Relaxed surfaces of Bi2Te4O11 (P21/c)

Miller indices refer to the conventional cell with roughly a = 7.0 Å, b = 8.0 Å, c = 19.5 Å, beta = 105.7°. A slab's termination, or an adsorbate's site, needn't be the most stable one. Unless it was free, the lattice is the bulk crystal's, which may come from another functional.

A (001) slab (8 Bi, 44 O and 16 Te atoms), relaxed in r2SCAN+rVV10:
68
Lattice="6.9658 0 0 0 7.9208 0 0 0 33.5874" pbc="T T F"
Te 0.024 5.116 7.448
Te 3.174 6.266 7.396
O 2.094 4.712 7.533
O 4.804 5.357 7.636
O 0.465 6.876 7.681
O 3.129 6.876 9.148
O 6.848 4.605 9.252
O 4.21 2.669 10.071
O 0.105 1.358 10.447
Bi 4.814 4.743 10.521
Bi 1.29 7.052 10.555
Te 4.699 0.968 10.67
Te 1.049 2.951 10.822
O 2.828 0.598 11.28
O 2.369 5.323 11.5
O 6.49 3.798 11.596
O 5.804 6.591 11.66
O 5.028 1.342 12.502
O 1.458 2.633 12.676
O 4.232 4.092 12.793
O 1.012 7.397 12.863
Te 2.743 5.097 13.424
Te 6.137 7.021 13.473
Bi 2.579 0.921 13.556
O 3.695 6.706 13.604
Bi 6.003 3.106 13.768
O 6.618 5.321 14.13
O 0.642 1.188 14.998
O 4.323 2.146 15.246
O 3.612 4.79 15.616
O 6.202 3.786 16.479
Te 3.991 3.303 16.684
Te 0.397 5.272 16.693
O 1.995 2.794 16.785
O 6.141 6.755 16.771
Te 0.773 1.311 16.863
Te 4.144 7.263 16.872
O 1.934 7.746 17.077
O 4.523 0.83 17.94
O 3.813 6.106 18.31
O 0.527 5.148 18.558
O 1.518 1.361 19.426
Bi 2.132 7.066 19.788
O 4.44 2.746 19.952
Bi 5.557 4.881 20
Te 5.392 1.137 20.132
Te 1.998 3.061 20.083
O 0.158 3.436 20.693
O 3.904 0.132 20.763
O 6.677 6.593 20.881
O 3.108 5.302 21.054
O 2.332 2.631 21.896
O 1.645 7.759 21.96
O 5.766 1.363 22.056
O 5.308 4.559 22.276
Te 0.121 6.911 22.734
Te 3.436 4.928 22.887
Bi 3.321 0.782 23.035
Bi 6.845 3.092 23.001
O 1.065 5.319 23.109
O 3.926 6.63 23.485
O 1.288 0.644 24.304
O 5.007 2.915 24.409
O 3.332 1.397 25.92
O 0.705 2.916 25.875
O 6.042 0.751 26.023
Te 1.146 1.156 26.108
Te 4.961 2.305 26.16
